Relaxed structures: Pnma Ca2Ge(011) on Pnma Ca2Si(011)

1 cell of Ca2Ge(011) on 1 of Ca2Si(011), with [100] along [100]; the film is strained by −0.1% and −0.3% in the plane and +0.3% along its normal. The learned potential PET-MAD placed the film on the substrate, for up to three pairs of terminations. DFT then relaxed up to 6 Å on each side of the interface, with the rest of the substrate held and the rest of the film rigid, and the same atoms of each slab alone.

The interface (96 Ca, 24 Ge and 24 Si atoms), relaxed in r2SCAN+rVV10:
144
Lattice="7.5898 0 0 0 10.2027 0 0 0 64" pbc="T T F"
Ca 3.218 3.831 7.189
Ca 0.566 8.937 7.198
Ca 6.279 1.594 7.887
Ca 5.104 6.696 7.888
Si 1.706 1.427 8.138
Si 2.087 6.526 8.136
Ca 0.838 4.049 9.31
Si 5.488 4.102 9.266
Ca 2.957 9.148 9.306
Si 5.892 9.206 9.267
Ca 3.777 2.068 10.532
Ca 0.018 7.175 10.536
Ca 0.188 0.818 11.01
Ca 3.606 5.918 11.008
Ca 6.418 3.941 12.14
Ca 4.967 9.042 12.14
Si 1.874 3.711 12.263
Si 1.921 8.812 12.263
Si 5.669 1.395 13.501
Si 5.716 6.496 13.501
Ca 2.623 1.166 13.623
Ca 1.172 6.267 13.623
Ca 3.94 4.253 14.699
Ca 7.444 9.355 14.699
Ca 0.145 3.12 15.305
Ca 3.65 8.221 15.305
Ca 4.967 1.106 16.381
Ca 6.418 6.207 16.381
Si 1.921 0.877 16.504
Si 1.874 5.978 16.504
Si 5.669 3.662 17.742
Si 5.716 8.763 17.742
Ca 2.623 3.432 17.864
Ca 1.172 8.534 17.864
Ca 7.444 1.419 18.941
Ca 3.94 6.52 18.941
Ca 3.65 0.285 19.547
Ca 0.145 5.386 19.547
Ca 4.967 3.373 20.623
Ca 6.418 8.474 20.623
Si 1.921 3.143 20.745
Si 1.874 8.245 20.745
Si 5.716 0.827 21.983
Si 5.669 5.928 21.983
Ca 1.172 0.598 22.106
Ca 2.623 5.699 22.106
Ca 7.444 3.685 23.182
Ca 3.94 8.787 23.182
Ca 3.65 2.552 23.788
Ca 0.145 7.653 23.788
Ca 6.418 0.538 24.864
Ca 4.967 5.639 24.864
Si 1.874 0.309 24.986
Si 1.921 5.41 24.986
Si 5.716 3.094 26.224
Si 5.669 8.195 26.224
Ca 1.176 2.866 26.343
Ca 2.622 7.967 26.339
Ca 3.942 0.852 27.419
Ca 7.448 5.961 27.423
Ca 3.659 4.84 28.007
Ca 0.145 9.945 28.015
Ca 6.413 2.829 29.086
Ca 4.972 7.93 29.085
Si 1.877 2.61 29.208
Si 1.923 7.718 29.206
Si 5.673 0.281 30.429
Si 5.723 5.382 30.43
Ca 2.625 0.063 30.567
Ca 1.185 5.168 30.56
Ca 3.937 3.149 31.643
Ca 7.458 8.252 31.643
Ca 0.15 2.049 32.228
Ca 3.664 7.145 32.231
Ca 4.99 0.027 33.308
Ca 6.411 5.125 33.308
Ge 1.878 4.911 33.43
Ge 1.932 10.014 33.436
Ge 5.671 2.584 34.671
Ge 5.729 7.686 34.669
Ca 2.626 2.368 34.789
Ca 1.188 7.467 34.789
Ca 7.466 0.351 35.88
Ca 3.938 5.448 35.876
Ca 0.14 4.344 36.466
Ca 3.668 9.445 36.46
Ca 4.98 2.322 37.556
Ca 6.415 7.425 37.552
Ge 1.929 2.106 37.658
Ge 1.881 7.208 37.656
Ge 5.675 4.884 38.922
Ge 5.727 9.986 38.924
Ca 2.623 4.656 39.03
Ca 1.187 9.756 39.029
Ca 7.458 2.627 40.113
Ca 3.943 7.73 40.114
Ca 3.664 1.534 40.729
Ca 0.146 6.636 40.727
Ca 4.982 4.609 41.813
Ca 6.417 9.711 41.814
Ge 1.929 4.382 41.92
Ge 1.881 9.485 41.918
Ge 5.727 2.06 43.186
Ge 5.675 7.16 43.184
Ca 1.187 1.83 43.291
Ca 2.623 6.933 43.292
Ca 7.458 4.904 44.375
Ca 3.943 10.007 44.376
Ca 3.664 3.811 44.991
Ca 0.146 8.912 44.989
Ca 6.417 1.785 46.076
Ca 4.982 6.886 46.075
Ge 1.881 1.558 46.18
Ge 1.929 6.659 46.182
Ge 5.727 4.337 47.448
Ge 5.675 9.437 47.446
Ca 1.187 4.106 47.553
Ca 2.623 9.21 47.554
Ca 3.943 2.08 48.638
Ca 7.458 7.18 48.637
Ca 0.146 0.986 49.251
Ca 3.664 6.088 49.253
Ca 6.417 4.062 50.338
Ca 4.982 9.163 50.337
Ge 1.881 3.835 50.442
Ge 1.929 8.935 50.444
Ge 5.675 1.511 51.708
Ge 5.727 6.614 51.71
Ca 2.623 1.284 51.816
Ca 1.187 6.383 51.815
Ca 3.985 4.398 52.96
Ca 7.418 9.496 52.958
Ca 7.566 3.154 53.437
Ca 3.837 8.255 53.438
Ge 1.693 1.127 54.711
Ca 4.638 1.17 54.667
Ge 2.116 6.229 54.711
Ca 6.765 6.271 54.673
Ge 5.506 3.802 55.857
Ge 5.894 8.903 55.86
Ca 2.486 3.634 56.096
Ca 1.321 8.738 56.096
Ca 7.016 1.399 56.809
Ca 4.376 6.503 56.81

The slab of Pnma Ca2Si(011) alone (48 Ca and 24 Si atoms), relaxed in r2SCAN+rVV10:
72
Lattice="7.5898 0 0 0 10.2027 0 0 0 38.4" pbc="T T F"
Ca 3.218 3.831 7.152
Ca 0.566 8.937 7.16
Ca 6.279 1.594 7.85
Ca 5.104 6.696 7.85
Si 1.706 1.427 8.101
Si 2.087 6.526 8.098
Si 5.488 4.102 9.228
Si 5.892 9.206 9.23
Ca 0.838 4.049 9.273
Ca 2.957 9.148 9.269
Ca 3.777 2.068 10.495
Ca 0.018 7.175 10.499
Ca 0.188 0.818 10.972
Ca 3.606 5.918 10.971
Ca 6.418 3.941 12.103
Ca 4.967 9.042 12.103
Si 1.874 3.711 12.225
Si 1.921 8.812 12.225
Si 5.669 1.395 13.463
Si 5.716 6.496 13.463
Ca 2.623 1.166 13.586
Ca 1.172 6.267 13.586
Ca 3.94 4.253 14.662
Ca 7.444 9.355 14.662
Ca 0.145 3.12 15.268
Ca 3.65 8.221 15.268
Ca 4.967 1.106 16.344
Ca 6.418 6.207 16.344
Si 1.921 0.877 16.467
Si 1.874 5.978 16.467
Si 5.669 3.662 17.704
Si 5.716 8.763 17.704
Ca 2.623 3.432 17.827
Ca 1.172 8.534 17.827
Ca 7.444 1.419 18.903
Ca 3.94 6.52 18.903
Ca 3.65 0.285 19.509
Ca 0.145 5.386 19.509
Ca 4.967 3.373 20.585
Ca 6.418 8.474 20.585
Si 1.921 3.143 20.708
Si 1.874 8.245 20.708
Si 5.716 0.827 21.946
Si 5.669 5.928 21.946
Ca 1.172 0.598 22.068
Ca 2.623 5.699 22.068
Ca 7.444 3.685 23.145
Ca 3.94 8.787 23.145
Ca 3.65 2.552 23.75
Ca 0.145 7.653 23.75
Ca 6.418 0.538 24.826
Ca 4.967 5.639 24.826
Si 1.874 0.309 24.949
Si 1.921 5.41 24.949
Si 5.716 3.094 26.187
Si 5.669 8.195 26.187
Ca 1.209 2.877 26.304
Ca 2.585 7.978 26.304
Ca 3.984 0.873 27.439
Ca 7.4 5.975 27.439
Ca 3.804 4.747 27.917
Ca 7.58 9.849 27.918
Ca 6.753 2.759 29.127
Ca 4.631 7.859 29.127
Si 2.107 2.681 29.203
Si 1.686 7.783 29.203
Si 5.499 0.285 30.288
Si 5.884 5.386 30.288
Ca 2.476 0.081 30.576
Ca 1.319 5.182 30.575
Ca 4.383 2.966 31.229
Ca 7 8.068 31.228

The strained slab of Pnma Ca2Ge(011) alone (48 Ca and 24 Ge atoms), relaxed in r2SCAN+rVV10:
72
Lattice="7.5898 0 0 0 10.2027 0 0 0 38.4" pbc="T T F"
Ca 0.6 2.216 7.11
Ca 3.206 7.318 7.108
Ca 6.259 5.094 7.778
Ca 5.138 10.194 7.778
Ge 1.71 4.901 8.054
Ge 2.097 10.002 8.055
Ca 2.97 2.432 9.223
Ge 5.913 2.498 9.162
Ca 0.839 7.534 9.225
Ge 5.484 7.6 9.161
Ca 0.028 0.443 10.447
Ca 3.78 5.542 10.445
Ca 0.187 4.319 10.925
Ca 3.622 9.421 10.924
Ca 5.013 2.312 12.071
Ca 6.383 7.414 12.07
Ge 1.929 2.106 12.175
Ge 1.881 7.208 12.173
Ge 5.675 4.884 13.438
Ge 5.727 9.986 13.441
Ca 2.623 4.656 13.546
Ca 1.187 9.756 13.546
Ca 7.458 2.627 14.63
Ca 3.943 7.73 14.631
Ca 3.664 1.534 15.246
Ca 0.146 6.636 15.244
Ca 4.982 4.609 16.33
Ca 6.417 9.711 16.331
Ge 1.929 4.382 16.437
Ge 1.881 9.485 16.435
Ge 5.727 2.06 17.703
Ge 5.675 7.16 17.7
Ca 1.187 1.83 17.808
Ca 2.623 6.933 17.808
Ca 7.458 4.904 18.891
Ca 3.943 10.007 18.893
Ca 3.664 3.811 19.508
Ca 0.146 8.912 19.506
Ca 6.417 1.785 20.592
Ca 4.982 6.886 20.592
Ge 1.881 1.558 20.697
Ge 1.929 6.659 20.699
Ge 5.727 4.337 21.965
Ge 5.675 9.437 21.962
Ca 1.187 4.106 22.07
Ca 2.623 9.21 22.07
Ca 3.943 2.08 23.155
Ca 7.458 7.18 23.153
Ca 0.146 0.986 23.768
Ca 3.664 6.088 23.77
Ca 6.417 4.062 24.854
Ca 4.982 9.163 24.854
Ge 1.881 3.835 24.959
Ge 1.929 8.935 24.961
Ge 5.675 1.511 26.224
Ge 5.727 6.614 26.227
Ca 2.623 1.284 26.332
Ca 1.187 6.383 26.332
Ca 3.985 4.398 27.477
Ca 7.418 9.496 27.475
Ca 7.566 3.154 27.953
Ca 3.837 8.255 27.955
Ge 1.693 1.127 29.227
Ca 4.638 1.17 29.184
Ge 2.116 6.229 29.228
Ca 6.765 6.271 29.19
Ge 5.506 3.802 30.374
Ge 5.894 8.903 30.376
Ca 2.486 3.634 30.613
Ca 1.321 8.738 30.613
Ca 7.016 1.399 31.326
Ca 4.376 6.503 31.327
